Relaxed structures from a DFT study of Fe(acac)3 adsorbed on hydroxylated α-Al2O3(0001), with 15.3 bridging OH per nm²

They can include metastable forms and reference structures, such as a clean host or a free molecule. Learned potentials proposed many of the starting structures, and made any amorphous part.

The free adsorbate (C15FeH21O6, net moment 5 μB), relaxed in r2SCAN+rVV10:
43
C15FeH21O6
Fe 0.014 -0.366 -0.075
C 2.64 2.898 -0.972
C 1.338 2.164 -0.824
O 1.428 0.902 -0.725
C 0.133 2.878 -0.819
C -1.127 2.269 -0.78
C -2.366 3.112 -0.892
O -1.323 1.021 -0.669
H 3.187 2.489 -1.822
H 3.248 2.715 -0.084
H 2.505 3.969 -1.104
H 0.178 3.953 -0.922
H -2.988 2.946 -0.01
H -2.945 2.778 -1.755
H -2.145 4.172 -0.99
C -3.547 -1.847 1.754
C -2.273 -1.062 1.636
O -1.507 -1.402 0.681
C -1.99 -0.047 2.556
C -0.785 0.668 2.575
C -0.527 1.664 3.67
O 0.147 0.532 1.726
H -3.307 -2.908 1.832
H -4.148 -1.543 2.608
H -4.125 -1.718 0.836
H -2.712 0.149 3.336
H -1.355 1.742 4.371
H -0.333 2.641 3.221
H 0.379 1.376 4.205
C 3.329 -3.052 0.287
C 2.139 -2.393 -0.35
O 1.449 -1.652 0.416
C 1.85 -2.628 -1.698
C 0.73 -2.102 -2.353
C 0.458 -2.47 -3.783
O -0.116 -1.321 -1.818
H 3.868 -3.699 -0.402
H 2.996 -3.631 1.15
H 4 -2.278 0.663
H 2.503 -3.287 -2.253
H 1.202 -3.151 -4.188
H -0.532 -2.925 -3.85
H 0.43 -1.559 -4.384

A slab (Al49C15FeH42O90, net moment 5 μB), relaxed in r2SCAN+rVV10 with the first 35 atoms held:
197
Lattice="12.5758 0 0 -6.2879 10.891 0 0 0 31" pbc="T T F"
Al 0.001 0 5
Al 8.085 1.556 5
Al 3.594 3.112 5
Al -0.897 4.668 5
Al 7.187 6.224 5
Al 2.696 7.78 5
Al -1.796 9.335 5
O 11.002 0.59 5.137
O 1.299 1.069 5.137
O 3.871 1.453 5.137
O 6.511 2.146 5.137
O 9.383 2.625 5.137
O -0.621 3.009 5.137
O 2.019 3.702 5.137
O 4.892 4.181 5.137
O 7.464 4.565 5.137
O -2.472 5.258 5.137
O 0.401 5.737 5.137
O 2.972 6.121 5.137
O 5.612 6.814 5.137
O -4.091 7.293 5.137
O -1.519 7.677 5.137
O 1.121 8.369 5.137
O 3.994 8.848 5.137
O 6.565 9.233 5.137
O -3.37 9.925 5.137
O -0.498 10.404 5.137
O 2.074 10.789 5.137
Al 5.391 1.038 6.002
Al 0.899 2.594 6.002
Al 8.984 4.149 6.002
Al 4.492 5.705 6.002
Al 0.001 7.261 6.002
Al -4.49 8.817 6.002
Al 3.594 10.373 6.002
Al 2.696 0.519 6.281
Al 10.78 2.074 6.279
Al 6.288 3.631 6.281
Al 1.798 5.186 6.281
Al -2.694 6.743 6.28
Al 5.391 8.299 6.282
Al 0.897 9.856 6.281
O 4.274 0.067 7.28
O 6.789 0.56 7.277
O 9.598 0.932 7.278
O -0.216 1.618 7.278
O 2.296 2.117 7.276
O 5.105 2.492 7.279
O 7.868 3.178 7.28
O 10.381 3.67 7.274
O 0.614 4.046 7.276
O 3.377 4.737 7.283
O 5.89 5.228 7.28
O 8.699 5.6 7.279
O -1.113 6.287 7.28
O 1.399 6.782 7.283
O 4.206 7.156 7.283
O 6.971 7.843 7.281
O -3.089 8.337 7.279
O -0.283 8.711 7.28
O 2.478 9.4 7.282
O 4.993 9.892 7.277
O -4.772 10.265 7.278
Al -0.897 4.663 8.143
Al 8.084 1.554 8.153
Al 3.592 3.111 8.155
Al 7.187 6.222 8.151
Al 2.695 7.78 8.151
Al -1.795 9.338 8.155
Al -6.283 10.886 8.152
Al 5.383 1.046 8.615
Al 0.901 2.588 8.61
Al 8.977 4.146 8.608
Al 4.486 5.707 8.615
Al 0.001 7.262 8.608
Al -4.487 8.817 8.613
Al 3.592 10.373 8.607
O -0.628 3.22 9.447
O 8.366 0.128 9.461
O 11.188 0.464 9.467
O 1.114 0.955 9.459
O 3.859 1.683 9.457
O 6.698 2.041 9.466
O 9.197 2.518 9.461
O 2.201 3.6 9.459
O 4.701 4.082 9.471
O 7.464 4.789 9.467
O -2.292 5.137 9.466
O 0.207 5.628 9.471
O 2.963 6.352 9.479
O 5.796 6.701 9.473
O 8.303 7.186 9.467
O -1.511 7.889 9.467
O 1.302 8.265 9.478
O 3.815 8.744 9.465
O 6.569 9.449 9.466
O -3.181 9.8 9.474
O -0.683 10.302 9.459
Al 2.701 0.515 10.399
Al 10.781 2.051 10.37
Al 6.285 3.634 10.392
Al 1.786 5.185 10.387
Al -2.687 6.736 10.374
Al 5.399 8.295 10.39
Al 0.9 9.888 10.39
Al -0.006 0.011 10.727
Al 8.071 1.589 10.729
Al 3.561 3.141 10.73
Al -0.933 4.637 10.708
Al 7.172 6.242 10.722
Al 2.687 7.82 10.715
Al -1.789 9.345 10.73
O 5.11 2.671 11.544
O 6.928 0.481 11.593
H 4.835 0.608 11.613
O 9.608 1.093 11.572
O -0.421 1.537 11.613
O 2.415 2.021 11.576
H 0.349 2.13 11.626
O 7.667 3.109 11.639
O 10.519 3.522 11.591
O 0.618 4.247 11.554
O 3.152 4.682 11.625
O 6.044 5.119 11.612
H 3.907 5.295 11.639
O 8.714 5.773 11.58
O -1.323 6.163 11.631
H -0.466 6.611 11.629
O 1.486 6.739 11.621
O 4.208 7.324 11.58
O 6.775 7.763 11.631
O -2.895 8.201 11.627
O -0.248 9.008 11.64
O 2.294 9.345 11.613
O 5.164 9.768 11.631
H 3.034 9.975 11.623
O -4.761 10.442 11.587
O -2.207 10.887 11.591
H 8.418 3.727 11.657
H 7.515 8.394 11.656
H 0.181 8.175 11.856
H 7.221 0.094 12.421
H -1.674 3.186 12.406
H 6.435 4.805 12.43
H -2.433 7.895 12.412
H 5.618 9.482 12.429
H 9.768 1.414 12.462
H 2.621 1.776 12.482
H 5.289 2.735 12.481
H 0.8 4.184 12.494
H 8.837 6.114 12.466
H 1.827 6.407 12.457
H 4.364 7.625 12.475
H -4.621 10.718 12.501
H -1.47 5.296 13.637
H 3.866 10.337 13.772
H -2.885 9.387 13.867
H 4.657 4.71 14.03
H -1.201 9.955 13.962
O 2.316 0.683 14.237
C 3.574 0.53 14.421
O 0.144 3.327 14.416
C -2.191 10.025 14.41
H 5.501 1.438 14.63
C -1.118 3.417 14.599
C -1.693 4.798 14.586
C 4.433 1.613 14.66
H 9.805 4.79 14.745
C 10.62 2.308 14.771
H 9.551 2.475 14.794
H 5.96 3.757 14.788
C 3.841 10.736 14.793
C 11.094 0.989 14.872
C 3.97 2.913 14.888
C 4.921 4.072 14.88
H 9.106 0.152 15.007
O -0.258 0.687 15.011
O 2.747 3.21 15.092
Fe 1.241 1.956 15.389
H -1.207 5.368 15.382
H -2.143 9.693 15.453
H 4.147 9.94 15.472
H 4.792 4.668 15.785
O 2.141 0.843 16.835
O 0.338 2.838 16.976
C 1.904 0.704 18.072
C 0.256 2.51 18.199
H -3.802 9.565 18.303
H -1.686 3.276 18.585
H -2.524 10.726 18.617
C 0.978 1.469 18.788
C -3.587 10.529 18.768
C -0.689 3.336 19.025
H -0.382 4.383 18.975
H 0.842 1.271 19.842
H -3.8 10.474 19.834
H -0.727 3.017 20.064

A slab (Al49C15FeH42O90, net moment 5 μB), relaxed in r2SCAN+rVV10 with the first 35 atoms held:
197
Lattice="12.5758 0 0 -6.2879 10.891 0 0 0 31" pbc="T T F"
Al 0.001 0 5
Al 8.085 1.556 5
Al 3.594 3.112 5
Al -0.897 4.668 5
Al 7.187 6.224 5
Al 2.696 7.78 5
Al -1.796 9.335 5
O 11.002 0.59 5.137
O 1.299 1.069 5.137
O 3.871 1.453 5.137
O 6.511 2.146 5.137
O 9.383 2.625 5.137
O -0.621 3.009 5.137
O 2.019 3.702 5.137
O 4.892 4.181 5.137
O 7.464 4.565 5.137
O -2.472 5.258 5.137
O 0.401 5.737 5.137
O 2.972 6.121 5.137
O 5.612 6.814 5.137
O -4.091 7.293 5.137
O -1.519 7.677 5.137
O 1.121 8.369 5.137
O 3.994 8.848 5.137
O 6.565 9.233 5.137
O -3.37 9.925 5.137
O -0.498 10.404 5.137
O 2.074 10.789 5.137
Al 5.391 1.038 6.002
Al 0.899 2.594 6.002
Al 8.984 4.149 6.002
Al 4.492 5.705 6.002
Al 0.001 7.261 6.002
Al -4.49 8.817 6.002
Al 3.594 10.373 6.002
Al 2.695 0.52 6.281
Al 10.781 2.075 6.281
Al 6.288 3.631 6.281
Al 1.797 5.186 6.281
Al -2.694 6.742 6.28
Al 5.391 8.299 6.282
Al 0.899 9.854 6.28
O 4.275 0.065 7.279
O 6.79 0.559 7.278
O 9.598 0.932 7.28
O -0.218 1.62 7.28
O 2.297 2.114 7.276
O 5.106 2.489 7.279
O 7.868 3.177 7.282
O 10.38 3.671 7.277
O 0.614 4.044 7.275
O 3.378 4.735 7.279
O 5.891 5.228 7.28
O 8.699 5.601 7.28
O -1.115 6.289 7.279
O 1.4 6.783 7.279
O 4.209 7.157 7.282
O 6.969 7.844 7.283
O -3.093 8.338 7.277
O -0.283 8.712 7.277
O 2.48 9.4 7.282
O 4.993 9.894 7.281
O -4.775 10.266 7.279
Al -0.896 4.665 8.148
Al -1.795 9.334 8.147
Al 0.003 0 8.153
Al 8.086 1.554 8.15
Al 3.592 3.112 8.152
Al 7.188 6.222 8.152
Al 2.697 7.777 8.153
Al 5.383 1.04 8.611
Al 0.898 2.595 8.613
Al 8.981 4.149 8.611
Al 4.486 5.704 8.613
Al -0.001 7.259 8.61
Al -4.493 8.82 8.612
Al 3.592 10.372 8.611
O 8.364 0.12 9.467
O 11.181 0.472 9.479
O 1.108 0.96 9.462
O 3.866 1.676 9.461
O 6.694 2.032 9.47
O 9.195 2.519 9.466
O -0.627 3.229 9.454
O 2.206 3.596 9.456
O 4.707 4.078 9.463
O 7.463 4.787 9.469
O -2.291 5.145 9.468
O 0.214 5.628 9.46
O 2.972 6.345 9.472
O 5.792 6.698 9.479
O 8.297 7.187 9.466
O -1.521 7.903 9.458
O 1.306 8.257 9.468
O 3.808 8.746 9.471
O 6.565 9.454 9.47
O -3.19 9.814 9.469
O -0.681 10.299 9.46
Al 2.691 0.523 10.402
Al 10.782 2.074 10.385
Al 6.283 3.625 10.386
Al 1.795 5.18 10.402
Al -2.691 6.743 10.378
Al 5.39 8.295 10.384
Al 0.9 9.852 10.381
Al 12.559 0.022 10.727
Al 8.063 1.575 10.72
Al 3.567 3.128 10.721
Al -0.913 4.68 10.716
Al 7.166 6.239 10.724
Al 2.67 7.792 10.725
Al -1.817 9.36 10.713
O 6.944 0.439 11.61
H 4.809 0.632 11.613
O 9.601 1.107 11.591
O -0.424 1.545 11.625
O 2.424 2.008 11.577
H 0.334 2.157 11.642
O 5.112 2.659 11.564
O 7.669 3.097 11.636
O -2.043 3.556 11.607
H 8.426 3.708 11.646
O 0.621 4.219 11.555
O 3.173 4.649 11.63
O 6.052 5.105 11.626
O 8.71 5.775 11.581
O -1.308 6.222 11.601
O 1.539 6.67 11.607
H -0.543 6.824 11.614
O 4.211 7.339 11.595
O 6.774 7.763 11.634
O -2.94 8.228 11.608
H 7.533 8.373 11.646
O -0.277 8.88 11.563
O 2.273 9.319 11.634
O 5.17 9.767 11.643
O -4.77 10.446 11.592
O -2.212 10.883 11.608
H 3.92 5.269 11.656
H 3.019 9.942 11.657
H 7.359 0.136 12.42
H -1.654 3.248 12.433
H 6.485 4.772 12.417
H -2.535 7.953 12.434
H 5.671 9.422 12.389
H 9.73 1.475 12.467
H 2.666 1.826 12.493
H 5.221 2.968 12.466
H 0.776 4.353 12.496
H 8.839 6.098 12.473
H 1.862 6.371 12.461
H 4.304 7.737 12.462
H -0.095 9.126 12.469
H -4.614 10.754 12.488
H -1.552 5.675 13.598
H 4.796 0.165 13.715
H 4.72 10.875 13.71
H 4.989 6.059 13.765
H 6.208 1.011 14.429
O 3.066 1.911 14.402
C 5.144 0.801 14.53
O 0.41 4.099 14.457
C 4.327 2.051 14.571
C -0.851 3.961 14.634
C -1.667 5.21 14.585
C 11.091 0.217 14.778
C -1.466 2.722 14.82
H 10.028 2.683 14.849
C 4.938 3.29 14.777
H 6.02 3.338 14.772
H -2.721 5.015 14.782
C 4.927 5.797 14.828
C -0.75 1.515 14.903
C 4.213 4.484 14.936
O 0.509 1.451 15.048
O 2.963 4.528 15.14
H 10.08 0.283 15.183
H 5.949 5.734 15.205
H -1.27 5.903 15.33
H 5.356 10.308 15.268
H 4.376 6.575 15.354
H 4.966 0.275 15.473
Fe 1.737 2.981 15.466
O 2.82 2.135 16.97
O 0.662 3.735 17.017
C 2.715 2.157 18.233
C 0.742 3.604 18.276
H 3.688 0.322 18.676
H 4.742 1.725 18.697
H -1.293 4.002 18.733
C 1.721 2.85 18.93
H -0.238 5.399 18.853
C 3.75 1.368 18.982
C -0.307 4.33 19.068
H 1.71 2.804 20.009
H 3.632 1.438 20.061
H -0.211 4.168 20.14

A slab (Al49C15FeH42O90, net moment 5 μB), relaxed in r2SCAN+rVV10 with the first 35 atoms held:
197
Lattice="12.5758 0 0 -6.2879 10.891 0 0 0 31" pbc="T T F"
Al 0.001 0 5
Al 8.085 1.556 5
Al 3.594 3.112 5
Al -0.897 4.668 5
Al 7.187 6.224 5
Al 2.696 7.78 5
Al -1.796 9.335 5
O 11.002 0.59 5.137
O 1.299 1.069 5.137
O 3.871 1.453 5.137
O 6.511 2.146 5.137
O 9.383 2.625 5.137
O -0.621 3.009 5.137
O 2.019 3.702 5.137
O 4.892 4.181 5.137
O 7.464 4.565 5.137
O -2.472 5.258 5.137
O 0.401 5.737 5.137
O 2.972 6.121 5.137
O 5.612 6.814 5.137
O -4.091 7.293 5.137
O -1.519 7.677 5.137
O 1.121 8.369 5.137
O 3.994 8.848 5.137
O 6.565 9.233 5.137
O -3.37 9.925 5.137
O -0.498 10.404 5.137
O 2.074 10.789 5.137
Al 5.391 1.038 6.002
Al 0.899 2.594 6.002
Al 8.984 4.149 6.002
Al 4.492 5.705 6.002
Al 0.001 7.261 6.002
Al -4.49 8.817 6.002
Al 3.594 10.373 6.002
Al 2.695 0.519 6.281
Al 10.78 2.075 6.281
Al 6.289 3.631 6.281
Al 1.797 5.186 6.281
Al -2.694 6.742 6.28
Al 5.391 8.299 6.282
Al 0.899 9.855 6.28
O 4.275 0.066 7.278
O 6.79 0.561 7.277
O 9.598 0.933 7.28
O -0.217 1.62 7.282
O 2.296 2.113 7.275
O 5.106 2.489 7.279
O 7.868 3.178 7.282
O 10.381 3.671 7.278
O 0.614 4.045 7.277
O 3.379 4.734 7.28
O 5.891 5.228 7.279
O 8.7 5.601 7.28
O -1.114 6.288 7.279
O 1.4 6.783 7.28
O 4.21 7.157 7.28
O 6.97 7.845 7.282
O -3.092 8.338 7.276
O -0.282 8.712 7.276
O 2.479 9.4 7.282
O 4.992 9.894 7.28
O -4.776 10.268 7.28
Al 3.592 3.109 8.15
Al -1.794 9.335 8.145
Al 8.085 1.555 8.152
Al -0.897 4.665 8.151
Al 7.189 6.222 8.152
Al 2.698 7.779 8.151
Al -6.286 10.89 8.156
Al 5.385 1.041 8.613
Al 0.896 2.591 8.611
Al 8.979 4.15 8.613
Al 4.491 5.703 8.611
Al -0.001 7.263 8.608
Al -4.493 8.82 8.61
Al 3.591 10.375 8.613
O 8.362 0.12 9.467
O 11.186 0.476 9.473
O 1.11 0.963 9.471
O 3.864 1.676 9.459
O 6.694 2.034 9.472
O 9.197 2.52 9.466
O -0.625 3.232 9.46
O 2.205 3.589 9.454
O 4.709 4.076 9.468
O 7.463 4.789 9.47
O -2.288 5.147 9.471
O 0.211 5.632 9.463
O 2.971 6.347 9.461
O 5.795 6.699 9.475
O 8.299 7.189 9.465
O -1.516 7.9 9.456
O 1.303 8.258 9.474
O 3.806 8.745 9.469
O 6.564 9.455 9.468
O -3.188 9.814 9.465
O -0.679 10.3 9.457
Al 2.694 0.518 10.403
Al 10.783 2.073 10.383
Al 6.285 3.627 10.4
Al 1.794 5.182 10.37
Al -2.689 6.745 10.378
Al 5.39 8.298 10.384
Al 0.899 9.854 10.39
Al 12.56 0.021 10.734
Al 8.062 1.577 10.722
Al 3.572 3.124 10.718
Al -0.917 4.689 10.726
Al 7.169 6.243 10.724
Al 2.671 7.798 10.724
Al -1.815 9.364 10.706
O 0.628 4.209 11.548
O 6.943 0.443 11.614
H 4.814 0.621 11.646
O 9.604 1.101 11.572
O -0.425 1.547 11.633
O 2.436 2.009 11.603
H 0.34 2.15 11.642
O 5.11 2.663 11.569
O 7.672 3.099 11.632
O -2.046 3.558 11.61
H 8.431 3.707 11.644
O 3.168 4.662 11.598
O 6.061 5.111 11.636
H 3.916 5.283 11.597
O 8.713 5.776 11.573
O -1.314 6.212 11.636
O 1.544 6.666 11.607
O 4.216 7.32 11.572
O 6.773 7.774 11.625
O -2.925 8.222 11.6
H 7.513 8.406 11.603
O -0.282 8.889 11.575
O 2.278 9.319 11.638
O 5.143 9.777 11.617
O -4.767 10.44 11.586
O -2.213 10.882 11.608
H -0.552 6.816 11.654
H 3.032 9.933 11.651
H 7.357 0.149 12.429
H -1.639 3.269 12.43
H 6.507 4.763 12.413
H 1.935 6.343 12.422
H -2.471 7.918 12.39
H 5.552 9.503 12.442
H 9.762 1.383 12.472
H 2.778 1.764 12.468
H 5.199 2.841 12.508
H 0.869 4.354 12.465
H 8.868 6.071 12.469
H 4.374 7.619 12.467
H -0.207 9.231 12.467
H -4.579 10.677 12.5
H 4.664 5.335 13.615
H -4.516 8.362 13.698
H -0.987 2.439 14.293
O 3.721 3.024 14.337
C 3.946 5.37 14.433
H 3.344 6.277 14.359
H 1.097 9.552 14.385
O -3.572 10.681 14.42
C 3.107 4.133 14.459
H -0.923 4.215 14.535
H -3.226 7.425 14.508
C -3.816 8.343 14.533
C -2.959 9.572 14.546
H 1.256 5.206 14.631
H 7.522 0.423 14.671
C 1.721 4.228 14.668
H -1.124 8.48 14.706
C -1.575 9.464 14.733
C 0.909 3.115 14.907
C -0.586 3.248 14.91
C -0.743 10.571 14.935
C 0.749 10.391 14.99
O 5.122 0.865 15.122
O 1.354 1.947 15.139
H 4.5 5.396 15.377
Fe 3.248 1.423 15.466
H -4.399 8.355 15.459
H -0.967 3.098 15.923
H 1.048 10.209 16.026
O 3.548 2.778 16.948
O 2.937 0.147 17.016
C 3.337 2.73 18.198
C 2.793 0.341 18.26
H 2.892 4.786 18.494
H -4.813 9.628 18.708
H 4.567 4.357 18.796
C 2.954 1.579 18.892
C 3.536 4.023 18.936
H -3.112 9.24 18.893
C -3.858 10.018 19.067
H 2.804 1.641 19.96
H 3.325 3.937 20
H -3.928 10.227 20.132

A slab (Al49C15FeH42O90, net moment 5 μB), relaxed in r2SCAN+rVV10 with the first 35 atoms held:
197
Lattice="12.5758 0 0 -6.2879 10.891 0 0 0 31" pbc="T T F"
Al 0.001 0 5
Al 8.085 1.556 5
Al 3.594 3.112 5
Al -0.897 4.668 5
Al 7.187 6.224 5
Al 2.696 7.78 5
Al -1.796 9.335 5
O 11.002 0.59 5.137
O 1.299 1.069 5.137
O 3.871 1.453 5.137
O 6.511 2.146 5.137
O 9.383 2.625 5.137
O -0.621 3.009 5.137
O 2.019 3.702 5.137
O 4.892 4.181 5.137
O 7.464 4.565 5.137
O -2.472 5.258 5.137
O 0.401 5.737 5.137
O 2.972 6.121 5.137
O 5.612 6.814 5.137
O -4.091 7.293 5.137
O -1.519 7.677 5.137
O 1.121 8.369 5.137
O 3.994 8.848 5.137
O 6.565 9.233 5.137
O -3.37 9.925 5.137
O -0.498 10.404 5.137
O 2.074 10.789 5.137
Al 5.391 1.038 6.002
Al 0.899 2.594 6.002
Al 8.984 4.149 6.002
Al 4.492 5.705 6.002
Al 0.001 7.261 6.002
Al -4.49 8.817 6.002
Al 3.594 10.373 6.002
Al 2.696 0.519 6.28
Al 10.78 2.075 6.282
Al 6.289 3.631 6.281
Al 1.797 5.187 6.282
Al -2.694 6.742 6.28
Al 5.39 8.299 6.281
Al 0.899 9.854 6.281
O 4.276 0.065 7.281
O 6.79 0.559 7.28
O 9.599 0.933 7.282
O -0.216 1.622 7.282
O 2.298 2.115 7.278
O 5.108 2.489 7.278
O 7.869 3.176 7.283
O 10.382 3.67 7.279
O 0.615 4.043 7.28
O 3.376 4.732 7.28
O 5.891 5.227 7.278
O 8.699 5.599 7.279
O -1.116 6.287 7.278
O 1.398 6.783 7.276
O 4.208 7.157 7.28
O 6.969 7.846 7.28
O -3.094 8.339 7.276
O -0.283 8.713 7.275
O 2.481 9.402 7.28
O 4.993 9.895 7.28
O -4.775 10.269 7.28
Al 3.595 3.111 8.149
Al 7.187 6.222 8.149
Al -1.793 9.332 8.147
Al 0.001 0 8.151
Al 8.087 1.552 8.155
Al -0.897 4.667 8.154
Al 2.694 7.779 8.153
Al 5.391 1.035 8.611
Al 0.895 2.598 8.613
Al 8.981 4.146 8.61
Al 4.484 5.71 8.613
Al 0.002 7.262 8.612
Al -4.494 8.818 8.609
Al 3.591 10.372 8.614
O -1.525 7.898 9.448
O 8.362 0.121 9.471
O 11.187 0.477 9.473
O 1.114 0.967 9.466
O 3.872 1.679 9.46
O 6.697 2.033 9.47
O 9.198 2.521 9.474
O -0.623 3.231 9.47
O 2.199 3.588 9.475
O 4.708 4.078 9.462
O 7.464 4.787 9.467
O -2.293 5.139 9.47
O 0.209 5.627 9.46
O 2.963 6.346 9.459
O 5.798 6.7 9.47
O 8.295 7.186 9.46
O 1.309 8.266 9.458
O 3.811 8.745 9.469
O 6.568 9.457 9.468
O -3.188 9.813 9.467
O -0.684 10.296 9.466
Al 2.699 0.52 10.372
Al 10.783 2.074 10.391
Al 6.29 3.629 10.379
Al 1.788 5.19 10.403
Al -2.695 6.738 10.369
Al 5.392 8.298 10.389
Al 0.898 9.849 10.4
Al 12.558 0.021 10.722
Al 8.065 1.571 10.729
Al 3.573 3.141 10.716
Al -0.917 4.688 10.729
Al 7.166 6.244 10.721
Al 2.673 7.798 10.724
Al -1.814 9.346 10.716
O 4.222 7.316 11.545
O 6.931 0.449 11.608
H 4.854 0.583 11.623
O 9.607 1.1 11.578
O -0.416 1.542 11.632
O 2.471 1.995 11.628
O 5.116 2.66 11.563
O 7.668 3.1 11.633
O -2.032 3.551 11.634
H 8.42 3.717 11.631
O 0.616 4.229 11.596
O 3.176 4.668 11.606
O 6.051 5.109 11.626
H 3.913 5.302 11.622
O 8.704 5.776 11.581
O -1.327 6.217 11.615
O 1.519 6.688 11.57
H -0.568 6.826 11.626
O 6.77 7.765 11.639
O -2.946 8.218 11.591
O -0.278 8.887 11.557
O 2.279 9.321 11.633
O 5.15 9.778 11.617
H 3.027 9.942 11.638
O -4.763 10.446 11.581
O -2.207 10.883 11.614
H 0.329 2.167 11.661
H 7.528 8.375 11.655
H 2.948 1.649 12.388
H -1.574 3.261 12.429
H 6.503 4.795 12.414
H -2.543 7.871 12.392
H 5.562 9.464 12.426
H 7.27 0.139 12.451
H 9.767 1.386 12.477
H 5.292 2.924 12.464
H 0.743 4.521 12.506
H 8.858 6.13 12.459
H 1.702 6.459 12.484
H 4.383 7.45 12.478
H -0.116 8.936 12.501
H -4.642 10.788 12.467
H -2.432 10.014 13.621
H 2.651 3.336 13.739
H 9.248 4.154 13.771
H 3.69 9.463 13.986
H 4.238 3.898 14.347
O 1.369 5.445 14.283
O -0.839 8.068 14.446
C 3.16 3.926 14.498
C 2.628 5.319 14.485
C -2.105 8.141 14.601
C -2.701 9.511 14.557
H 4.539 6.253 14.7
C 3.469 6.413 14.715
H -3.785 9.485 14.658
C 9.197 4.549 14.792
C -2.928 7.02 14.769
H -4.001 7.169 14.763
C -2.436 5.71 14.887
C 2.985 7.713 14.917
H 4.966 8.578 14.86
C 3.92 8.884 14.887
H 8.165 4.841 14.99
O -1.209 5.426 15.048
O 1.758 7.99 15.113
Fe 0.269 6.712 15.422
H -2.268 10.086 15.38
H 2.929 3.51 15.486
H 9.504 3.757 15.475
H 3.74 9.53 15.746
O 1.18 5.625 16.883
O -0.656 7.589 17.002
C 0.92 5.473 18.114
C -0.758 7.252 18.221
H 1.503 3.446 18.359
H -2.729 7.944 18.598
H 2.782 4.609 18.668
C 1.719 4.413 18.818
C -0.032 6.217 18.817
C -1.733 8.056 19.033
H -1.471 9.113 18.959
H 1.502 4.363 19.883
H -0.186 6.009 19.866
H -1.756 7.756 20.078

The free adsorbate (C15FeH21O6, net moment 5 μB), relaxed in r2SCAN+rVV10:
43
C15FeH21O6
Fe 0.124 0.135 -0.288
C -1.712 1.665 3.294
C -0.845 0.78 2.445
O -0.69 1.157 1.244
C -0.259 -0.362 3.005
C 0.631 -1.195 2.316
C 1.269 -2.354 3.028
O 0.968 -1.046 1.103
H -2.693 1.758 2.825
H -1.277 2.666 3.32
H -1.825 1.292 4.31
H -0.463 -0.582 4.043
H 2.354 -2.265 2.953
H 0.989 -3.277 2.517
H 0.978 -2.416 4.074
C 2.753 -2.097 -2.817
C 2.296 -0.964 -1.944
O 1.055 -0.944 -1.676
C 3.219 -0.012 -1.497
C 2.866 1.114 -0.743
C 3.912 2.129 -0.38
O 1.691 1.368 -0.335
H 2.529 -3.04 -2.315
H 2.177 -2.087 -3.744
H 3.815 -2.048 -3.045
H 4.251 -0.122 -1.796
H 4.891 1.883 -0.783
H 3.972 2.2 0.707
H 3.599 3.108 -0.746
C -2.667 2.471 -2.54
C -2.155 1.296 -1.758
O -0.905 1.288 -1.538
C -3.042 0.299 -1.339
C -2.641 -0.866 -0.671
C -3.656 -1.925 -0.347
O -1.45 -1.121 -0.316
H -3.737 2.416 -2.728
H -2.13 2.529 -3.489
H -2.438 3.386 -1.99
H -4.087 0.405 -1.594
H -4.661 -1.653 -0.66
H -3.362 -2.857 -0.834
H -3.644 -2.113 0.729
